Relaxed structures from a DFT study of the asymmetric 27.8° grain boundary (2 -8 7)/(-10 4 1) (Σ13) in fluorite CoSi2

They can include metastable forms and reference structures, such as a clean host or a free molecule. Learned potentials proposed many of the starting structures, and made any amorphous part.

A form of the boundary (128 Co and 256 Si atoms), relaxed in r2SCAN:
384
Lattice="9.9445 0 -0.0074 -4.2619 15.3666 -0.0063 -2.5852 7.2793 31.8608" pbc="T T T"
Si 6.702 11.516 0.043
Si 1.072 0.763 0.201
Si -1.074 8.431 0.23
Co -3.201 13.817 0.197
Co -1.114 10.727 0.403
Si 1.095 5.343 0.453
Co 1.056 7.637 0.619
Si -1.064 13.032 0.555
Si 3.221 2.277 0.695
Co 3.241 4.576 0.816
Si 1.024 9.936 0.756
Si 3.211 6.877 0.982
Si 1.051 14.535 1.012
Co 5.345 1.475 1.068
Si 5.377 3.782 1.202
Si 3.124 11.445 1.273
Si 7.476 0.705 1.413
Co 3.168 13.748 1.395
Si 5.333 8.386 1.476
Si 7.487 5.305 1.696
Co 5.256 10.685 1.659
Si 5.321 12.982 1.776
Si -0.333 2.211 1.893
Co 7.472 7.607 1.86
Si -2.531 9.902 2.005
Co -0.329 4.501 2.064
Si -0.353 6.804 2.223
Co 1.793 1.387 2.278
Si -2.493 14.46 2.265
Si 1.809 3.695 2.371
Si -0.421 11.373 2.483
Si 3.926 0.604 2.646
Si 1.765 8.282 2.696
Co -0.324 13.663 2.684
Si 3.981 5.244 2.875
Co 1.677 10.562 2.865
Si 6.085 2.131 3.125
Co 3.925 7.56 3.086
Si 1.834 12.871 3.074
Co 6.102 4.44 3.312
Si 3.863 9.827 3.294
Si 3.949 14.471 3.355
Co 8.201 1.372 3.501
Si 6.044 6.737 3.45
Si 8.228 3.694 3.704
Si 5.916 11.368 3.704
Si -1.772 8.225 3.948
Si -3.869 15.984 3.906
Co 5.952 13.644 3.984
Si 0.376 5.2 4.109
Co -1.89 10.615 4.145
Si -1.825 12.949 4.224
Si 2.585 2.051 4.306
Co 2.581 4.333 4.431
Co 0.358 7.466 4.36
Si 0.255 9.741 4.494
Si 2.482 6.625 4.552
Co 4.705 1.185 4.721
Si 4.745 3.485 4.827
Si 0.359 14.273 4.777
Si 2.327 11.07 4.899
Si 2.558 15.608 5.024
Co 3.263 13.149 5.155
Si 4.466 8.181 5.286
Si 6.766 5.074 5.429
Si 6.534 9.52 5.384
Si 8.926 2.038 5.532
Co 4.522 10.589 5.464
Co 6.733 7.363 5.573
Si 1.062 3.635 5.84
Co -0.976 4.458 5.905
Si -3.063 14.551 5.879
Co 1.165 1.421 5.999
Si -0.951 11.5 5.962
Si 5.35 12.639 5.98
Si -1.012 6.789 6.105
Si 3.448 4.768 6.428
Si 1.222 8.139 6.438
Si -1.013 15.935 6.356
Co -1.068 13.697 6.468
Co 3.163 6.957 6.672
Co 0.845 10.363 6.677
Si 5.382 1.794 6.758
Co -3.086 10.991 6.946
Co 3.256 16.308 7.002
Si 7.48 3.339 7.109
Co 5.419 4.023 7.101
Si 2.664 11.699 7.106
Si 5.44 6.368 7.161
Si 3.795 14.082 7.234
Si 7.4 8.427 7.503
Co 3.167 9.493 7.539
Si -4.476 15.963 7.619
Si 1.413 2.597 7.937
Si 0.384 12.588 7.941
Co -3.803 13.715 7.889
Si -1.089 10.456 8.036
Co -0.319 8.366 8.167
Si 2.323 5.377 8.297
Si 5.333 9.78 8.403
Co 3.434 3.321 8.502
Si 1.924 15.267 8.474
Si -0.626 4.144 8.556
Si 3.903 7.655 8.614
Co 2.472 13.112 8.841
Si -1.645 13.988 8.851
Si 3.528 17.331 8.946
Si -3.112 11.859 8.991
Si 0.409 6.472 9.112
Co 6.066 7.584 9.105
Si 1.754 8.743 9.235
Si -0.133 16.5 9.249
Si 5.527 3.338 9.432
Si 3.23 10.906 9.473
Co -4.289 17.37 9.485
Co -0.961 11.924 9.738
Si 4.661 13.117 9.694
Si 6.766 5.556 9.796
Si -3.718 15.186 9.915
Si -1.725 7.648 9.951
Co 2.529 6.663 10.077
Si -0.289 9.804 10.291
Co 1.951 16.627 10.282
Si -2.168 17.634 10.268
Co 5.336 11 10.377
Si 3.325 4.516 10.511
Co -1.037 5.463 10.484
Si 1.163 12.184 10.524
Co -1.553 15.443 10.668
Si 4.703 6.733 10.831
Si 2.614 14.419 10.794
Si 6.089 8.924 11.002
Co 1.817 10.066 11.095
Si 4.141 16.583 11.133
Si -0.217 3.442 11.284
Si -2.439 11.112 11.306
Co 5.45 4.62 11.356
Si 1.092 5.68 11.542
Si -0.936 13.367 11.501
Co 4.785 14.461 11.553
Co -1.706 8.988 11.83
Si 0.501 15.648 11.767
Si 2.558 8.018 11.851
Si 3.956 10.178 12.004
Co 1.937 3.597 12.089
Si 1.894 17.923 12.111
Si 5.428 12.371 12.24
Si 7.583 4.714 12.253
Si -0.996 6.892 12.439
Co 1.195 13.547 12.357
Si -3.016 14.629 12.398
Co 4.703 8.093 12.654
Si 0.421 9.18 12.744
Si -1.629 16.823 12.662
Co 4.048 17.99 12.903
Si 4.04 3.752 12.991
Si 1.872 11.425 12.974
Co -2.376 12.526 13.095
Si 5.438 5.978 13.236
Si 3.342 13.652 13.2
Co 1.119 7.067 13.355
Si 6.844 8.191 13.482
Si 4.771 15.844 13.456
Co 0.451 17.005 13.618
Si -1.678 10.401 13.704
Si -3.75 18.109 13.705
Co 4.003 11.549 13.849
Si -0.238 12.66 13.949
Si 1.892 4.974 13.954
Co 7.566 6.09 14.095
Si 3.27 7.213 14.229
Si 1.197 14.908 14.212
Co -3.043 15.989 14.268
Si 4.718 9.459 14.487
Si 2.598 17.132 14.474
Co 0.455 10.555 14.576
Si 8.284 4 14.729
Si 6.145 11.674 14.697
Co 4.024 5.123 14.822
Si -2.351 13.897 14.943
Si -0.262 6.22 14.969
Co 3.34 15.029 15.045
Si 1.151 8.449 15.205
Si -0.945 16.127 15.2
Co 6.855 9.573 15.32
Si 2.585 10.693 15.446
Co 0.483 4.113 15.548
Si 0.465 18.385 15.453
Si 6.144 5.258 15.712
Si 4.034 12.93 15.688
Co -0.211 14.034 15.799
Si -4.47 15.157 15.913
Si 7.544 7.469 15.95
Co 3.285 8.593 16.064
Si -0.96 9.697 16.175
Si -3.07 17.368 16.151
Co 2.591 18.513 16.316
Si 2.608 4.242 16.41
Si 0.489 11.933 16.417
Co -3.782 13.054 16.543
Si 4.018 6.499 16.664
Si 1.923 14.177 16.658
Co -0.266 7.597 16.818
Si 5.424 8.729 16.921
Si 3.336 16.406 16.894
Co -0.95 17.503 17.041
Si -5.211 18.626 17.134
Si -3.072 10.952 17.167
Co 2.619 12.072 17.287
Si 0.476 5.494 17.389
Si -1.644 13.168 17.377
Co 6.117 6.637 17.596
Si -0.196 15.413 17.635
Si 1.876 7.718 17.651
Co -4.492 16.537 17.769
Si 3.311 9.967 17.914
Si 1.181 17.652 17.909
Co -0.929 11.077 18.015
Si 6.824 4.517 18.159
Co 2.622 5.621 18.246
Si 4.751 12.225 18.16
Si -1.698 6.782 18.408
Si -3.77 14.435 18.382
Co 1.955 15.559 18.508
Si -2.364 16.649 18.627
Si -0.268 8.974 18.664
Co 5.45 10.1 18.769
Si 1.202 11.201 18.889
Si -0.966 18.874 18.872
Co -0.974 4.636 18.961
Si 2.653 13.446 19.12
Si 4.703 5.803 19.201
Co -1.63 14.534 19.21
Si 4.07 15.734 19.425
Si 6.089 7.998 19.466
Co 1.879 9.08 19.506
Si -2.354 10.256 19.623
Si -4.509 17.913 19.61
Si 1.18 4.703 19.752
Co 1.137 19.029 19.775
Si -0.882 12.448 19.859
Co 4.78 13.639 20.034
Si 0.516 14.609 20.012
Si 2.573 6.979 20.096
Co -1.712 8.165 20.31
Si 1.982 16.946 20.321
Si 4.01 9.26 20.363
Co -2.377 18.006 20.507
Si 5.513 11.514 20.558
Si 3.291 19.184 20.579
Si -1.068 6.043 20.731
Co 1.257 12.56 20.768
Si -3.016 13.702 20.861
Si -1.629 15.893 21.032
Si 0.46 8.207 21.07
Co 4.626 7.183 21.196
Si 1.91 10.443 21.339
Co 4.111 17.163 21.379
Si -0.252 18.111 21.352
Co -2.262 11.626 21.486
Si 5.242 4.993 21.595
Co 1.123 6 21.582
Si 3.363 12.822 21.572
Co 0.545 15.963 21.786
Si 6.792 7.44 21.948
Si 4.799 14.978 21.912
Co 4.035 10.703 22.125
Si -3.692 17.071 22.067
Si -1.588 9.51 22.169
Co 7.362 5.256 22.378
Si -0.156 11.721 22.391
Si -2.454 19.288 22.431
Si 3.206 6.126 22.614
Si 1.319 13.883 22.629
Co -2.993 15.042 22.758
Si 2.665 16.154 22.751
Si -0.455 5.295 22.917
Si 6.186 10.768 22.873
Si 4.719 8.638 23.012
Co 0.602 9.515 23.022
Si -0.829 14.972 23.249
Si 3.7 18.482 23.308
Si 1.15 7.359 23.389
Co -0.36 19.306 23.361
Si -2.26 12.847 23.461
Si 0.751 17.25 23.567
Co 3.393 14.26 23.697
Si 4.162 12.171 23.828
Si 2.69 10.038 23.922
Si 1.661 20.029 23.927
Co 6.877 8.911 23.974
Si 7.549 6.663 24.244
Co -0.093 13.133 24.325
Si -4.327 14.199 24.36
Si -0.721 8.544 24.63
Si -2.366 16.258 24.703
Si 0.41 10.927 24.758
Co -2.345 18.603 24.762
Si -4.407 19.287 24.754
Co -0.182 6.318 24.861
Co 6.16 11.635 24.917
Si -2.309 20.832 25.105
Co 2.228 12.263 25.186
Co -0.089 15.67 25.192
Co 4.141 8.929 25.396
Si 1.851 14.487 25.425
Si -0.374 17.858 25.435
Si 4.087 6.691 25.507
Si 4.086 15.838 25.758
Si -2.276 9.988 25.884
Si 4.024 11.126 25.901
Co 1.909 21.205 25.865
Si 6.137 8.076 25.984
Co 4.05 18.168 25.958
Si 2.011 18.992 26.023
Co -3.66 15.263 26.29
Si -5.853 20.588 26.331
Co -1.448 12.037 26.399
Si -3.692 17.552 26.435
Si -3.46 13.106 26.479
Si -1.393 14.445 26.578
Co -0.19 9.477 26.709
Si 0.516 7.018 26.839
Si 0.747 11.557 26.964
Si -1.671 19.142 27.036
Si 2.715 8.353 27.087
Co -1.631 21.441 27.143
Si 0.592 16.001 27.312
Si 2.819 12.886 27.369
Co 0.493 18.293 27.433
Co 2.716 15.16 27.503
Si 4.899 9.677 27.64
Si 0.488 20.576 27.557
Co 4.964 12.011 27.718
Si 2.698 17.426 27.755
Co -2.878 8.983 27.88
Si 4.846 14.401 27.916
Si 6.942 6.643 27.958
Si -2.842 11.258 28.159
Si -5.154 18.932 28.159
Si -2.971 15.889 28.413
Co -5.127 21.254 28.362
Si -0.875 8.155 28.508
Si -0.789 12.799 28.569
Co -3.028 18.186 28.551
Si -3.011 20.496 28.738
Si 1.24 9.756 28.789
Co -0.852 15.066 28.777
Co 1.397 12.064 28.999
Si -0.907 17.382 28.989
Co 3.398 8.963 29.18
Si 1.308 14.344 29.167
Si -0.852 22.023 29.217
Si 3.495 11.253 29.381
Si 1.265 18.931 29.492
Si 5.567 8.166 29.598
Si 3.427 15.823 29.641
Co 1.28 21.239 29.586
Co 3.402 18.125 29.799
Si 5.604 12.724 29.858
Co -4.398 15.019 30.003
Si 3.407 20.415 29.97
Si -2.247 9.645 30.087
Co -2.182 11.941 30.204
Si -4.413 17.321 30.167
Si -2.259 14.241 30.388
Co -0.094 8.878 30.469
Si -4.402 21.921 30.451
Si -0.05 11.182 30.59
Si -2.303 18.844 30.661
Co -2.271 21.151 30.795
Si 2.023 8.092 30.852
Si -0.137 15.749 30.881
Co -0.167 18.05 31.047
Si 2.049 12.69 31.107
Co 2.017 14.989 31.245
Si -0.148 20.349 31.168
Si 4.138 9.594 31.308
Si 1.979 17.283 31.411
Co 4.188 11.899 31.46
Si 4.147 14.195 31.633
Co 6.275 8.81 31.666
Si 2.001 21.863 31.663
Si -3.629 11.11 31.82
